Relaxed surfaces of GeSi2O6 (C2/c)

Miller indices refer to the conventional cell with roughly a = 10.3 Å, b = 10.4 Å, c = 5.2 Å, beta = 120.0°. A slab's termination, or an adsorbate's site, needn't be the most stable one. Unless it was free, the lattice is the bulk crystal's, which may come from another functional.

A (11-1) slab (6 Ge, 36 O and 12 Si atoms), relaxed in r2SCAN+rVV10:
54
Lattice="7.3266 0 0 1.8659 7.0836 0 0 0 26.3056" pbc="T T F"
O 1.724 5.893 6.968
O 5.683 1.492 7.165
O 2.257 3.196 7.455
O 6.359 5.939 7.621
Ge 7.821 6.883 7.702
Si 2.36 4.748 7.934
O 2.431 0.461 8.089
O 3.935 5.003 8.146
Si 5.01 6.141 8.491
Ge 2.68 2.039 8.715
Si 5.753 1.995 8.756
O 6.675 3.262 9.118
O 6.298 0.531 9.304
O 4.276 2.312 9.336
O 1.475 4.845 9.317
Si 7.972 3.631 10.024
O 1.622 2.337 10.069
O 5.403 6.101 10.055
O 7.516 4.014 11.512
Si 4.844 6.02 11.563
O 3.564 7.002 11.652
O 4.412 4.494 11.909
O 6.45 0.656 12.461
O 5.997 6.46 12.605
Ge 0.795 0.64 12.938
O 4.214 1.943 13.067
Si 7.782 3.669 13.076
Si 5.033 0.554 13.229
O 1.274 2.28 13.239
Ge 4.693 3.583 13.368
O 1.357 4.846 13.701
O 6.365 3.566 13.844
O 2.942 6.813 14.397
O 3.79 4.304 14.653
Si 2.51 5.287 14.743
O 5.299 0.209 14.794
O 3.866 1.886 16.237
Si 4.843 0.591 16.281
O 1.951 5.205 16.251
O 1.212 1.911 16.97
O 6.517 3.692 17.002
O 5.879 6.461 16.988
O 6.14 0.961 17.187
Si 7.062 2.228 17.55
Ge 2.808 2.184 17.591
Si 2.344 5.165 17.815
O 3.057 3.762 18.217
O 3.42 6.304 18.159
Si 4.994 6.558 18.371
Ge 6.86 4.423 18.604
O 8.322 5.368 18.685
O 3.231 1.027 18.85
O 7.132 2.731 19.141
O 5.63 5.414 19.337

A (11-1) slab (10 Ge, 60 O and 20 Si atoms), relaxed in r2SCAN+rVV10 with the first 34 atoms held:
90
Lattice="7.3266 0 0 1.8659 7.0836 0 0 0 35.5705" pbc="T T F"
O 1.235 2.276 13.357
Ge 4.651 3.581 13.399
O 1.3 4.855 13.687
O 6.31 3.587 13.951
O 3.039 6.713 14.291
O 5.439 0.331 14.723
O 3.668 4.15 14.718
Si 2.477 5.253 14.72
Si 4.84 0.377 16.218
O 3.65 1.48 16.22
O 1.878 5.299 16.215
O 6.144 6.002 16.647
O 1.008 2.043 16.987
O 6.017 0.776 17.251
Ge 2.667 2.05 17.539
O 6.083 3.354 17.581
Si 6.93 1.987 17.795
Si 2.218 5.051 17.776
O 3.064 3.684 17.989
Ge 6.48 4.988 18.032
O 3.13 6.262 18.319
O 8.139 4.995 18.584
O 3.003 1.037 18.923
O 7.269 1.739 19.356
O 5.497 5.558 19.35
Si 4.307 6.661 19.353
O 3.708 6.707 20.847
Si 6.67 1.785 20.85
O 5.479 2.888 20.853
O 6.108 0.325 21.28
O 2.838 3.451 21.619
O 7.847 2.183 21.884
Ge 4.496 3.458 22.171
O 7.912 4.762 22.214
O 1.639 5.844 7.016
O 5.587 1.455 7.197
O 2.167 3.155 7.522
O 6.257 5.905 7.605
Ge 7.724 6.841 7.722
Si 2.266 4.708 7.999
O 2.34 0.412 8.171
O 3.841 4.961 8.217
Si 4.938 6.091 8.525
Si 5.663 1.948 8.791
Ge 2.593 1.997 8.78
O 6.587 3.213 9.154
O 6.203 0.478 9.327
O 4.193 2.266 9.389
O 1.368 4.811 9.376
O 1.537 2.312 10.129
Si 7.869 3.59 10.076
O 5.415 6.016 10.065
O 1.804 0.025 11.62
O 7.395 3.929 11.572
Si 4.881 6.042 11.584
O 4.347 4.57 12.004
O 6.512 0.667 12.374
O 6.071 6.457 12.594
Ge 0.838 0.644 12.915
O 4.251 1.95 12.957
Si 7.715 3.646 13.141
Si 5.102 0.584 13.162
Si 1.432 3.392 22.43
Si 4.045 6.454 22.409
O 4.896 5.089 22.613
Ge 8.309 6.395 22.656
O 3.076 0.582 22.977
O 2.635 6.371 23.197
O 4.8 2.468 23.567
Si 4.267 0.996 23.986
O 1.752 3.109 23.999
O 7.343 7.013 23.95
O 7.61 4.726 25.441
O 3.732 1.022 25.505
Si 1.278 3.448 25.495
O 7.779 2.227 26.195
O 4.954 4.772 26.182
O 2.944 6.56 26.243
O 2.56 3.826 26.417
Ge 6.554 5.041 26.79
Si 3.484 5.09 26.779
Si 4.21 0.948 27.045
O 5.306 2.077 27.354
O 6.807 6.626 27.399
Si 6.881 2.33 27.571
Ge 1.423 0.197 27.849
O 2.89 1.133 27.965
O 6.98 3.883 28.049
O 3.56 5.583 28.373
O 7.508 1.195 28.554
